Relaxed point defects in ZnAsBa2GaO3 (P21/c)

Each is one defect in a periodic cell, named by the atoms that it adds and removes. Nearby atoms may have rearranged, and its site needn't be the most stable one. Unless it was free, the lattice is the bulk crystal's, which may come from another functional.

O in place of one Zn atom (As16Ba32Ga16O49Zn15, charge -2), loosely relaxed in r2SCAN:
128
Lattice="0 11.8206 0 0.2863 5.9103 -11.618 -17.0798 0 -0.1116" pbc="T T T"
O -4.78 10.165 -11.631
O -4.777 16.065 -11.632
O -15.278 16.956 -11.4
O -11.775 10.694 -11.321
O -11.799 16.605 -11.31
Ga -11.333 6.259 -10.366
Ga -11.343 12.189 -10.388
Ba -2.953 6.055 -10.283
Ba -9.759 9.103 -10.257
As -15.365 11.831 -10.252
Ba -9.783 15.015 -10.253
O -9.464 6.119 -10.215
Ba -6.827 6.152 -10.213
Ba -13.612 9.005 -10.204
As -1.406 9.034 -10.177
O -7.12 9.101 -10.25
Ba -2.972 11.992 -10.242
O -9.473 12.058 -10.217
Ba -6.829 12.06 -10.202
As -1.142 14.893 -10.156
Ba -13.711 14.985 -10.247
O -7.132 15.006 -10.248
Ga -5.248 9.228 -10.073
Ga -5.269 15.141 -10.074
As -15.257 6.1 -9.847
O -4.826 7.733 -9.132
O -4.799 13.661 -9.136
Zn -0.002 7.497 -8.908
O -11.756 7.199 -8.802
O -11.818 13.094 -8.818
Zn -16.839 13.295 -8.807
Zn -16.804 4.5 -8.684
O -4.854 4.684 -8.729
Zn 0.137 10.378 -8.724
O -4.864 10.603 -8.723
O -11.86 10.041 -8.397
O -11.852 15.951 -8.407
Ga -11.385 8.561 -7.465
Ga -11.407 14.458 -7.483
Ba -9.813 5.716 -7.352
O -7.193 5.738 -7.351
As -15.464 8.827 -7.393
Ba -9.836 11.641 -7.357
As -1.392 5.907 -7.289
O -9.526 8.713 -7.292
Ba -6.902 8.693 -7.302
Ba -3.076 8.804 -7.343
Ba -13.693 11.718 -7.303
O -7.209 11.665 -7.349
As -1.328 11.861 -7.26
O -9.541 14.597 -7.303
Ba -6.907 14.598 -7.3
As -15.394 14.689 -7.269
Ba -3.055 14.714 -7.333
Ga -5.328 5.626 -7.178
Ba -13.592 5.785 -7.197
Ga -5.348 11.54 -7.173
O -4.899 7.105 -6.22
O -4.895 13.024 -6.234
Zn 0.097 7.384 -5.878
O -11.849 7.61 -5.906
O -11.879 13.516 -5.925
O -4.932 4.251 -5.82
Zn 0.123 4.414 -5.82
O -4.949 10.168 -5.818
Zn 0.144 10.337 -5.825
Zn 0.115 13.303 -5.716
O -11.878 4.75 -5.47
O -11.933 10.674 -5.506
Ga -11.463 12.157 -4.574
As -15.495 5.913 -4.522
Ga -11.433 6.247 -4.545
As -1.432 8.867 -4.452
Ba -13.755 3.048 -4.363
As -1.402 3.013 -4.357
Ba -9.898 3.165 -4.438
O -7.265 3.16 -4.445
Ba -3.134 6.022 -4.433
O -9.577 6.13 -4.383
Ba -6.964 6.134 -4.387
Ba -13.761 8.974 -4.428
Ba -9.897 9.093 -4.437
O -7.278 9.066 -4.445
As -15.513 11.817 -4.407
Ba -3.132 11.934 -4.449
O -9.602 12.014 -4.405
Ba -6.973 12.044 -4.392
Ga -5.401 3.287 -4.272
Ga -5.418 9.2 -4.273
O -4.949 1.807 -3.327
O -4.953 7.722 -3.328
Zn -16.955 4.422 -2.995
O -11.948 7.187 -3.01
Zn 0.035 7.309 -3
O -11.913 13.123 -3.029
O -5.009 4.656 -2.914
Zn 0.017 10.309 -2.944
O -5.028 10.564 -2.921
Zn 0.035 1.44 -2.692
O -11.972 4.142 -2.601
O -11.998 10.036 -2.617
Ga -11.533 2.658 -1.657
Ga -11.553 8.56 -1.663
As -15.581 8.685 -1.693
Ba -3.201 8.77 -1.556
As -1.571 11.74 -1.557
O -9.668 2.777 -1.476
Ba -7.031 2.778 -1.481
As -15.548 2.945 -1.538
Ba -3.173 2.858 -1.52
Ba -9.967 5.727 -1.529
O -7.337 5.745 -1.531
Ba -13.837 5.807 -1.504
As -1.472 5.888 -1.486
O -9.689 8.694 -1.48
Ba -7.046 8.689 -1.486
Ba -9.979 11.635 -1.531
Ba -13.826 11.739 -1.513
O -7.341 11.655 -1.533
Ga -5.471 5.615 -1.364
Ga -5.471 11.524 -1.368
O -5.033 1.188 -0.42
O -5.028 7.101 -0.422
Zn -0.151 10.251 -0.263
O -12.014 1.719 -0.104
Zn -17.077 7.368 -0.141
O -12.053 7.646 -0.104
Zn -0.024 4.256 -0.002

O in place of one Zn atom (As16Ba32Ga16O49Zn15, charge -4), loosely relaxed in r2SCAN:
128
Lattice="0 11.8206 0 0.2863 5.9103 -11.618 -17.0798 0 -0.1116" pbc="T T T"
Zn -16.756 10.157 -11.728
O -4.809 10.183 -11.589
O -11.673 10.454 -11.596
Zn 0.282 13.274 -11.595
O -4.785 16.087 -11.586
O -11.676 16.379 -11.557
Zn -16.649 16.18 -11.494
Ga -11.382 6.012 -10.264
Ba -13.535 8.897 -10.254
As -15.32 11.832 -10.274
Ga -11.388 11.91 -10.272
As -15.261 5.912 -10.225
O -9.479 6.002 -10.17
Ba -2.951 6.013 -10.208
Ba -6.846 6.091 -10.171
Ba -9.787 8.944 -10.208
As -1.28 8.919 -10.174
O -7.113 9.023 -10.239
O -9.485 11.913 -10.189
Ba -2.978 11.917 -10.207
Ba -6.858 12.006 -10.18
Ba -13.516 14.814 -10.226
Ba -9.788 14.857 -10.201
O -7.098 14.93 -10.221
Ga -5.256 9.174 -10.058
Ga -5.24 15.081 -10.052
As -1.184 14.647 -10.019
O -4.824 7.708 -9.081
O -4.777 13.612 -9.091
Zn -16.841 7.387 -9.04
Zn -16.748 4.429 -8.785
O -11.766 7.321 -8.812
O -11.76 13.242 -8.806
O -4.862 4.636 -8.677
O -11.758 10.239 -8.663
Zn 0.182 10.356 -8.741
O -4.881 10.558 -8.692
Zn -16.821 13.205 -8.733
O -11.753 16.145 -8.642
Ga -11.453 8.796 -7.358
As -15.406 8.884 -7.409
O -7.174 5.788 -7.309
Ba -13.589 5.895 -7.336
Ba -9.858 5.865 -7.293
As -1.292 5.86 -7.316
Ba -6.934 8.703 -7.265
O -9.554 8.793 -7.273
Ba -3.059 8.768 -7.339
O -7.213 11.688 -7.332
Ba -13.582 11.802 -7.347
Ba -9.873 11.777 -7.297
Ba -6.934 14.639 -7.265
As -15.356 14.747 -7.307
Ga -11.447 14.715 -7.343
O -9.547 14.71 -7.265
Ba -3.055 14.69 -7.298
Ga -5.366 11.541 -7.168
As -1.305 11.777 -7.207
Ga -5.318 5.632 -7.143
O -4.844 7.099 -6.188
O -4.908 13.021 -6.221
Zn -16.911 4.43 -5.909
Zn 0.147 7.396 -5.919
O -11.852 7.48 -5.908
Zn -16.885 10.319 -5.918
Zn -16.904 13.31 -5.867
O -11.845 13.391 -5.908
O -4.929 4.252 -5.776
O -11.799 4.545 -5.763
O -4.971 10.159 -5.793
O -11.81 10.463 -5.752
As -15.463 5.998 -4.499
As -1.382 8.823 -4.453
As -15.409 11.866 -4.472
Ba -3.215 11.907 -4.51
Ba -13.653 3.024 -4.42
Ba -9.928 3.032 -4.387
O -7.259 3.128 -4.405
Ga -11.521 5.985 -4.434
O -9.619 6.022 -4.368
Ba -3.119 6.018 -4.409
Ba -7 6.103 -4.351
Ba -13.656 8.927 -4.443
Ba -9.93 8.941 -4.394
O -7.248 8.996 -4.405
Ga -11.534 11.912 -4.433
O -9.629 11.922 -4.353
Ba -7.017 12.002 -4.35
As -1.333 2.967 -4.334
Ga -5.406 3.275 -4.238
Ga -5.393 9.161 -4.237
O -4.935 1.797 -3.303
O -4.892 7.708 -3.278
Zn -16.897 4.478 -3.011
O -11.906 7.368 -3.009
Zn 0.06 10.416 -3.046
O -11.909 13.28 -2.993
O -11.872 4.416 -2.878
O -5.014 4.657 -2.874
Zn 0.047 7.391 -2.926
O -11.907 10.298 -2.852
O -5.043 10.554 -2.881
Zn -16.831 1.565 -2.817
As -1.558 11.914 -1.902
As -15.409 3.07 -1.567
As -15.657 8.954 -1.58
Ga -11.608 2.944 -1.537
O -9.699 2.923 -1.463
Ba -3.197 2.902 -1.514
O -7.305 5.835 -1.501
Ba -9.991 5.897 -1.489
As -1.431 5.872 -1.466
Ba -13.736 5.956 -1.54
Ga -11.593 8.841 -1.546
O -9.691 8.834 -1.462
Ba -3.099 8.864 -1.463
O -7.31 11.738 -1.497
Ba -13.76 11.843 -1.503
Ba -10.006 11.807 -1.483
Ba -7.071 2.827 -1.445
Ba -7.046 8.734 -1.446
Ga -5.446 5.669 -1.338
Ga -5.45 11.569 -1.346
O -4.969 1.207 -0.382
O -4.955 7.129 -0.381
O -1.589 10.967 -0.34
O -11.982 1.573 -0.092
O -11.99 7.492 -0.102

O in place of one Zn atom (As16Ba32Ga16O49Zn15, charge +1, atomic moments summing to 0.6 μB), relaxed in r2SCAN:
128
Lattice="0 11.8206 0 0.2863 5.9103 -11.618 -17.0798 0 -0.1116" pbc="T T T"
Zn -16.698 16.28 -11.718
O -4.762 10.151 -11.621
O -4.746 16.064 -11.622
Zn 0.207 10.38 -11.519
O -11.806 10.66 -11.274
O -11.76 16.557 -11.298
Ga -11.311 6.227 -10.363
Ga -11.302 12.146 -10.367
As -15.352 5.925 -10.254
O -9.451 6.122 -10.204
Ba -6.814 6.142 -10.185
Ba -2.961 6.074 -10.248
Ba -13.583 8.943 -10.177
Ba -9.741 9.069 -10.246
O -7.101 9.07 -10.24
As -15.338 11.843 -10.242
O -9.445 12.008 -10.214
Ba -6.821 12.04 -10.193
Ba -3.014 11.956 -10.225
As -1.218 14.841 -10.202
Ba -13.553 14.881 -10.183
Ba -9.735 14.976 -10.245
O -7.108 15.009 -10.243
As -1.273 9.023 -10.082
Ga -5.24 9.211 -10.064
Ga -5.252 15.141 -10.068
O -4.766 7.726 -9.138
O -4.79 13.652 -9.143
Zn 0.218 7.414 -8.882
Zn -16.815 4.46 -8.811
O -11.812 7.165 -8.814
Zn -16.864 10.38 -8.755
O -11.78 13.092 -8.816
O -4.806 4.68 -8.725
O -4.839 10.574 -8.71
Zn 0.206 13.313 -8.733
O -11.846 10 -8.401
O -11.844 15.931 -8.38
Ga -11.369 8.523 -7.464
Ga -11.37 14.446 -7.454
Ba -3.075 14.703 -7.36
Ba -9.8 5.696 -7.347
O -7.173 5.726 -7.343
Ba -13.638 5.785 -7.285
As -1.281 5.921 -7.282
O -9.514 8.652 -7.29
Ba -6.883 8.669 -7.286
As -15.412 8.795 -7.333
Ba -3.069 8.787 -7.316
Ba -9.802 11.609 -7.346
O -7.187 11.637 -7.328
Ba -13.602 11.69 -7.329
As -1.304 11.845 -7.257
O -9.514 14.574 -7.275
Ba -6.89 14.586 -7.286
As -15.378 14.734 -7.342
Ga -5.315 5.605 -7.171
Ga -5.332 11.51 -7.163
O -4.854 7.087 -6.232
O -4.853 13 -6.247
Zn -16.896 10.333 -5.953
Zn -16.898 4.427 -5.936
O -11.863 7.573 -5.915
Zn 0.142 13.319 -5.892
O -11.876 13.499 -5.91
O -4.894 4.244 -5.813
Zn 0.14 7.383 -5.8
O -4.903 10.159 -5.803
O -11.937 4.727 -5.453
O -11.903 10.644 -5.5
Ga -11.446 6.226 -4.559
Ga -11.451 12.13 -4.562
As -15.367 11.814 -4.536
Ba -13.701 3.035 -4.397
As -1.395 3.01 -4.42
Ba -9.87 3.145 -4.45
O -7.248 3.167 -4.435
As -15.497 5.858 -4.363
O -9.594 6.081 -4.38
Ba -6.962 6.131 -4.381
Ba -3.144 6.051 -4.434
Ba -13.68 8.936 -4.399
Ba -9.871 9.065 -4.441
O -7.248 9.081 -4.419
O -9.592 12.02 -4.385
Ba -6.966 12.046 -4.376
Ba -3.173 11.967 -4.448
Ga -5.39 3.306 -4.26
As -1.338 8.969 -4.332
Ga -5.393 9.218 -4.253
Zn -16.939 13.263 -3.37
O -4.919 1.823 -3.33
O -4.909 7.733 -3.334
Zn -16.815 10.345 -3.058
O -11.949 7.141 -2.997
O -11.958 13.06 -3.008
O -4.968 4.668 -2.912
Zn 0.071 7.383 -2.906
O -4.957 10.573 -2.897
Zn 0.022 4.396 -2.834
O -11.982 9.996 -2.595
O -12.173 4.044 -2.502
Ga -11.532 2.586 -1.65
Ga -11.515 8.517 -1.657
O -9.685 2.773 -1.509
Ba -7.027 2.756 -1.473
Ba -3.186 2.868 -1.5
Ba -9.96 5.68 -1.532
O -7.33 5.72 -1.528
As -1.469 5.926 -1.482
O -9.66 8.651 -1.482
Ba -7.042 8.665 -1.471
As -15.504 8.807 -1.533
Ba -3.242 8.76 -1.504
Ba -9.945 11.589 -1.535
O -7.321 11.647 -1.523
Ba -13.759 11.66 -1.472
As -1.254 11.835 -1.532
Ga -5.471 5.591 -1.357
Ba -13.79 5.819 -1.441
Ga -5.468 11.509 -1.351
As -16.116 2.526 -1.263
O -0.736 1.699 -0.803
O -4.965 1.168 -0.433
O -5.005 7.083 -0.436
O -12.051 1.671 -0.1
O -12.022 7.582 -0.111
Zn -0.023 7.415 -0.002

O in place of one Ga atom (As16Ba32Ga15O49Zn16, charge -3), loosely relaxed in r2SCAN:
128
Lattice="0 11.8206 0 0.2863 5.9103 -11.618 -17.0798 0 -0.1116" pbc="T T T"
O -4.759 10.125 -11.61
O -4.764 16.031 -11.603
O -11.732 10.523 -11.375
O -9.172 5.787 -10.269
As -15.34 5.886 -10.256
Ba -9.807 8.879 -10.304
As -15.351 11.813 -10.266
Ga -11.292 11.922 -10.259
Ba -13.483 14.814 -10.308
O -7.072 14.813 -10.258
Ba -9.769 14.999 -10.281
Ba -3.005 5.989 -10.238
Ba -6.765 6.057 -10.19
Ba -13.391 8.788 -10.227
As -1.234 8.865 -10.198
O -7.083 8.995 -10.235
Ba -3.003 11.891 -10.242
Ba -6.865 11.966 -10.174
As -1.276 14.778 -10.207
Ga -5.241 9.162 -10.062
O -9.416 11.892 -10.146
Ga -5.235 15.025 -10.077
O -11.529 7.226 -9.333
O -4.703 7.704 -9.133
O -4.729 13.574 -9.115
O -11.809 13.129 -8.891
Zn -16.848 7.365 -8.832
Zn -16.843 10.325 -8.817
O -4.862 4.588 -8.678
O -4.828 10.532 -8.7
Zn 0.175 13.255 -8.742
Zn 0.205 16.228 -8.731
O -11.708 10.263 -8.572
O -11.992 15.918 -8.421
O -12.245 7.585 -8.094
Ba -10.023 5.877 -7.711
Ga -11.423 14.452 -7.517
Ba -13.611 11.791 -7.368
O -9.553 14.632 -7.374
As -15.465 14.714 -7.366
O -7.2 5.755 -7.291
As -1.325 5.872 -7.295
Ba -6.956 8.687 -7.278
As -15.416 8.848 -7.328
Ba -3.07 8.755 -7.337
Ba -9.761 11.746 -7.33
O -7.141 11.663 -7.328
As -1.349 11.773 -7.293
Ba -6.949 14.619 -7.294
Ba -3.084 14.67 -7.327
Ba -13.737 5.73 -7.247
O -9.537 8.856 -7.223
Ga -5.298 11.517 -7.164
Ga -5.35 5.595 -7.149
Ga -11.41 9.044 -7.118
O -4.845 7.075 -6.228
O -4.84 12.994 -6.214
O -11.908 13.487 -6.011
Zn -16.93 10.326 -5.922
O -4.917 4.228 -5.792
Zn 0.124 4.403 -5.804
Zn 0.113 7.392 -5.806
O -4.88 10.141 -5.803
O -11.848 10.565 -5.807
Zn 0.105 13.277 -5.818
O -11.777 7.803 -5.626
O -11.947 4.886 -5.505
Ba -13.651 3.036 -4.466
Ba -9.972 3.134 -4.534
O -7.273 3.119 -4.453
Ga -11.435 6.323 -4.496
O -9.572 11.91 -4.499
As -1.415 2.961 -4.383
As -15.518 5.92 -4.423
Ba -3.166 5.994 -4.432
Ba -7.04 6.082 -4.379
As -1.419 8.886 -4.382
Ba -13.715 8.962 -4.367
O -7.188 9.019 -4.438
As -15.485 11.837 -4.449
Ga -11.433 11.775 -4.36
Ba -3.157 11.92 -4.43
Ba -7.013 11.993 -4.357
Ga -5.422 3.259 -4.263
Ba -9.781 9.035 -4.307
Ga -5.35 9.159 -4.264
O -9.602 6.125 -4.208
O -4.941 1.786 -3.321
O -4.899 7.679 -3.316
O -11.924 13.197 -3.216
Zn -16.993 10.342 -3.019
O -11.812 10.35 -3.041
Zn 0.072 4.414 -2.892
O -5.006 4.621 -2.894
O -11.995 7.335 -2.908
Zn 0.028 7.37 -2.902
O -4.95 10.525 -2.896
Zn 0.061 13.287 -2.907
O -11.995 4.213 -2.718
Ga -11.543 2.729 -1.77
O -9.663 2.827 -1.596
As -15.552 2.918 -1.556
As -15.576 8.826 -1.552
O -7.302 11.646 -1.554
Ba -7.092 2.756 -1.473
Ba -3.228 2.841 -1.528
O -7.32 5.742 -1.495
Ba -13.708 5.8 -1.455
Ba -10.003 5.771 -1.481
As -1.488 5.859 -1.484
Ga -11.564 8.709 -1.525
O -9.665 8.718 -1.523
Ba -7.071 8.673 -1.455
Ba -3.214 8.746 -1.523
Ba -13.667 11.775 -1.506
As -1.465 11.779 -1.487
Ga -5.458 11.494 -1.369
Ga -5.472 5.589 -1.348
Ba -10.049 11.73 -1.212
O -4.947 1.143 -0.441
O -12.099 1.697 -0.41
O -4.977 7.065 -0.413
O -12.079 10.054 -0.339
Zn -17.065 1.457 -0.121
Zn -17.049 4.395 -0.121
O -11.922 7.346 -0.092
Zn -17.061 10.322 -0.113
Zn -0.026 7.368 -0.013

O in place of one Ga atom (As16Ba32Ga15O49Zn16, charge -5), loosely relaxed in r2SCAN:
128
Lattice="0 11.8206 0 0.2863 5.9103 -11.618 -17.0798 0 -0.1116" pbc="T T T"
Zn -16.791 7.375 -11.725
Zn 0.276 16.229 -11.614
O -11.714 10.482 -11.435
O -9.206 5.707 -10.296
As -15.341 5.881 -10.264
Ba -13.383 8.793 -10.258
Ba -9.746 8.864 -10.311
O -7.052 8.871 -10.272
As -15.351 11.805 -10.272
Ga -11.279 11.863 -10.266
O -7.038 14.714 -10.277
Ba -13.455 14.804 -10.327
Ba -9.726 14.941 -10.316
Ba -6.749 5.904 -10.231
Ba -3.084 5.902 -10.186
As -1.248 8.842 -10.173
Ga -5.173 8.883 -10.189
O -9.407 11.812 -10.17
Ba -6.808 11.825 -10.224
Ba -3.074 11.802 -10.196
Ga -5.16 14.767 -10.193
As -1.276 14.754 -10.179
O -11.511 7.254 -9.31
O -11.774 13.142 -8.923
Zn -16.845 7.359 -8.819
O -4.836 7.442 -8.822
O -4.827 13.335 -8.825
O -4.863 4.44 -8.729
Zn 0.205 10.327 -8.704
O -4.854 10.365 -8.743
Zn 0.18 13.251 -8.73
Zn 0.194 16.232 -8.722
O -11.71 10.314 -8.624
O -12.013 15.931 -8.445
O -12.291 7.67 -8.124
Ba -9.976 5.882 -7.729
Ga -11.417 14.479 -7.537
Ba -13.599 11.816 -7.394
Ba -9.711 11.793 -7.359
O -7.105 11.801 -7.359
As -15.459 14.723 -7.363
O -9.559 14.693 -7.384
Ba -13.711 5.744 -7.264
O -7.16 5.901 -7.335
Ga -5.275 5.88 -7.276
As -1.322 5.896 -7.269
Ba -6.901 8.834 -7.325
Ba -3.148 8.841 -7.291
As -15.418 8.861 -7.334
O -9.546 8.926 -7.26
Ga -5.23 11.791 -7.285
As -1.353 11.797 -7.27
Ba -6.904 14.77 -7.347
Ba -3.152 14.76 -7.283
Ga -11.41 9.094 -7.137
O -11.89 13.478 -6.044
O -4.936 7.328 -5.924
O -4.949 13.253 -5.928
O -4.938 4.39 -5.836
Zn 0.112 4.398 -5.788
Zn 0.112 7.4 -5.788
O -4.905 10.307 -5.841
Zn 0.123 10.316 -5.811
O -11.878 10.542 -5.84
Zn 0.105 13.285 -5.805
O -11.74 7.766 -5.656
O -11.961 4.851 -5.534
Ba -13.627 3.009 -4.472
O -7.243 2.987 -4.483
Ba -9.937 3.07 -4.534
Ga -11.429 6.277 -4.515
O -7.155 8.892 -4.456
As -15.491 11.822 -4.454
O -9.572 11.828 -4.529
As -1.415 2.94 -4.356
Ga -5.354 2.992 -4.397
As -15.514 5.909 -4.421
Ba -6.993 5.943 -4.426
Ba -3.235 5.909 -4.386
Ba -13.701 8.929 -4.399
Ga -5.284 8.89 -4.382
As -1.428 8.862 -4.36
Ga -11.425 11.724 -4.367
Ba -3.229 11.838 -4.386
Ba -6.962 11.855 -4.405
Ba -9.729 8.972 -4.35
O -9.606 6.048 -4.236
O -11.898 13.167 -3.232
O -11.814 10.311 -3.073
O -5.017 1.554 -3.048
O -4.993 7.436 -3.021
Zn 0.045 4.422 -2.876
O -5.026 4.461 -2.946
O -11.984 7.321 -2.933
Zn 0.026 7.364 -2.892
O -4.982 10.377 -2.933
Zn 0.045 10.351 -2.907
Zn 0.058 13.278 -2.891
O -12.017 4.219 -2.753
Ga -11.539 2.808 -1.721
As -15.559 2.929 -1.554
O -9.67 2.895 -1.588
Ga -11.554 8.726 -1.565
As -15.583 8.84 -1.562
O -9.662 8.752 -1.56
O -7.274 11.78 -1.571
Ba -7.042 2.91 -1.524
Ba -3.302 2.93 -1.486
Ba -13.691 5.814 -1.468
Ba -9.944 5.822 -1.504
O -7.275 5.881 -1.533
Ga -5.394 5.862 -1.481
As -1.497 5.887 -1.455
Ba -7.015 8.828 -1.496
Ba -3.282 8.836 -1.477
Ba -13.655 11.782 -1.535
Ga -5.393 11.771 -1.485
As -1.482 11.804 -1.459
Ba -10.014 11.755 -1.249
O -12.091 1.687 -0.431
O -12.091 10.044 -0.374
O -5.051 1.397 -0.147
O -11.897 7.32 -0.107
O -5.057 7.301 -0.123
O -5.058 4.373 -0.04
Zn -0.005 4.394 -0.001
Zn -0.025 7.379 -0.002
O -5.048 10.267 -0.032

As in place of one O atom (As17Ba32Ga16O47Zn16, charge -1), loosely relaxed in r2SCAN:
128
Lattice="0 11.8206 0 0.2863 5.9103 -11.618 -17.0798 0 -0.1116" pbc="T T T"
Zn -16.775 10.349 -11.728
O -4.698 10.145 -11.643
O -4.739 16.036 -11.628
O -11.828 10.708 -11.309
O -12.004 16.616 -11.297
Ga -11.46 6.307 -10.407
Ga -11.343 12.178 -10.376
Ba -2.874 5.979 -10.254
Ba -9.741 9.23 -10.264
Ba -2.957 11.925 -10.266
O -7.039 14.819 -10.259
Ba -9.729 14.929 -10.255
As -15.365 5.956 -10.244
Ba -6.334 6.097 -10.233
As -9.169 6.18 -10.169
As -1.239 8.901 -10.205
Ba -13.611 9.014 -10.191
O -7.041 9.215 -10.219
As -15.355 11.874 -10.245
Ba -6.833 12.034 -10.188
O -9.476 12.066 -10.219
As -1.248 14.807 -10.21
Ba -13.595 14.906 -10.175
Ga -5.189 15.008 -10.104
Ga -5.193 9.289 -10.048
O -4.643 7.783 -9.2
O -4.701 13.572 -9.126
Zn -16.847 4.436 -8.819
O -12.036 7.224 -8.807
Zn -16.843 10.347 -8.823
O -11.832 13.082 -8.815
O -4.799 4.58 -8.658
Zn 0.193 7.391 -8.712
O -4.746 10.597 -8.715
Zn 0.188 13.304 -8.716
O -11.867 10.049 -8.389
O -11.911 15.915 -8.336
Ga -11.427 8.515 -7.501
Ga -11.402 14.427 -7.462
Ba -6.963 8.559 -7.365
O -7.195 11.577 -7.373
Ba -13.669 5.798 -7.282
As -1.318 5.868 -7.286
As -15.418 8.841 -7.334
Ba -3.055 8.756 -7.335
Ba -9.827 11.596 -7.341
Ba -13.656 11.717 -7.299
As -1.314 11.781 -7.3
O -9.544 14.539 -7.275
Ba -6.911 14.567 -7.311
Ba -3.062 14.643 -7.325
As -15.424 14.744 -7.338
Ba -9.833 5.655 -7.228
O -9.58 8.705 -7.239
Ga -5.34 11.47 -7.178
Ga -5.307 5.499 -7.073
O -7.164 5.597 -7.11
O -4.83 7.051 -6.257
O -4.89 12.951 -6.232
Zn -16.919 4.427 -5.911
O -11.893 7.591 -5.902
O -4.924 10.093 -5.85
Zn -16.916 10.341 -5.916
O -11.929 13.508 -5.918
O -4.846 4.163 -5.756
Zn 0.119 7.389 -5.815
Zn 0.12 13.294 -5.821
O -11.953 4.753 -5.457
O -11.965 10.667 -5.484
Ga -11.482 12.16 -4.584
Ga -11.5 6.235 -4.524
O -7.269 9.033 -4.465
Ba -9.912 9.052 -4.469
Ba -3.145 11.912 -4.463
O -9.611 12.042 -4.476
As -1.393 2.978 -4.392
Ba -13.736 3.069 -4.394
Ba -9.902 3.139 -4.417
O -7.267 3.126 -4.398
As -15.489 5.952 -4.433
Ba -3.149 6.001 -4.429
As -1.391 8.893 -4.394
Ba -13.729 8.977 -4.392
As -15.485 11.86 -4.445
Ba -6.973 12.013 -4.428
O -9.636 6.117 -4.326
Ba -6.993 6.102 -4.344
Ga -5.409 9.144 -4.308
Ga -5.414 3.249 -4.218
O -4.93 1.751 -3.312
O -4.946 7.677 -3.342
Zn -16.995 4.439 -3.021
O -11.996 7.199 -2.997
Zn -16.984 10.345 -3.025
O -4.91 10.496 -2.966
O -11.943 13.114 -3.037
O -4.993 4.625 -2.892
Zn 0.051 7.395 -2.911
Zn 0.049 13.304 -2.918
O -12.057 4.145 -2.595
O -12.018 10.037 -2.602
Ga -11.58 2.661 -1.659
Ga -11.557 8.566 -1.653
Ba -9.93 11.601 -1.655
O -7.239 11.63 -1.69
Ba -3.215 8.745 -1.554
O -9.721 2.843 -1.537
As -15.565 2.942 -1.544
Ba -3.2 2.852 -1.539
Ba -9.978 5.727 -1.548
O -7.338 5.702 -1.495
Ba -13.816 5.823 -1.478
As -1.458 5.883 -1.497
O -9.692 8.67 -1.503
Ba -7.05 8.692 -1.47
As -15.551 8.844 -1.536
Ga -5.39 11.512 -1.484
Ba -13.822 11.749 -1.509
As -1.455 11.782 -1.506
Ba -7.093 2.711 -1.394
Ga -5.477 5.581 -1.344
O -4.89 1.111 -0.483
O -5.004 7.084 -0.429
O -12.211 1.765 -0.157
O -12.053 7.628 -0.106
Zn -17.053 10.346 -0.114
Zn -0.019 1.49 -0.021
Zn -0.02 7.402 -0.02
